Relaxed structures from a DFT study of a free-standing (100) film of 6 cation layers cut from monoclinic (P21/c) Hf0.5Zr0.5O2; Hf and Zr in alternate planes, at +1.5% biaxial strain, bare

They can include metastable forms, forms that only their symmetry keeps from distorting, and reference structures, such as a clean host or a free molecule. Many lattices were held, and may come from another functional. Learned potentials proposed many of the starting structures, and made any amorphous part.

A bulk crystal (Hf0.5Zr0.5O2), relaxed in r2SCAN+rVV10 with the lattice of the film's plane held:
{"group": "P2_1", "cell": {"a": 5.051, "b": 5.287, "c": 5.348, "beta": 99.22}, "sites": [["Hf", "2a", 0.2778, 0.0443, 0.96], ["O", "2a", 0.0698, 0.336, 0.0903], ["O", "2a", 0.0748, 0.1593, 0.5927], ["O", "2a", 0.446, 0.761, 0.2256], ["O", "2a", 0.4468, 0.7424, 0.73], ["Zr", "2a", 0.2774, 0.4572, 0.4601]]}

A film (6 Hf, 24 O and 6 Zr atoms), relaxed in r2SCAN+rVV10:
36
Lattice="5.2869 0 0 0 5.3475 0 0 0 28.1" pbc="T T F"
O 0.965 1.418 6.987
O 1.61 4.084 6.975
Zr 2.245 0.333 7.961
Hf 0.372 3.007 8.057
O 3.913 1.641 8.741
O 4.042 4.282 8.74
O 1.378 1.813 9.44
O 1.29 4.467 9.437
Zr 5.015 0.407 10.174
Hf 2.921 3.083 10.174
O 4.426 2.208 11.205
O 3.494 4.869 11.186
O 0.831 0.396 11.94
O 1.796 3.061 11.919
Hf 0.254 2.196 12.947
Zr 2.4 4.871 12.945
O 3.924 0.828 13.778
O 4.029 3.478 13.775
O 1.386 0.984 14.325
O 1.281 3.634 14.323
Hf 2.898 2.266 15.153
Zr 5.044 4.938 15.156
O 4.442 1.402 16.181
O 3.476 4.066 16.161
O 1.784 2.255 16.895
O 0.851 4.941 16.915
Hf 0.279 1.379 17.926
Zr 2.373 4.056 17.926
O 4.022 2.648 18.66
O 3.935 5.343 18.663
O 1.4 0.181 19.36
O 1.271 2.821 19.359
Hf 3.017 1.454 20.044
Zr 4.89 4.127 20.139
O 4.255 0.377 21.125
O 3.61 3.043 21.114
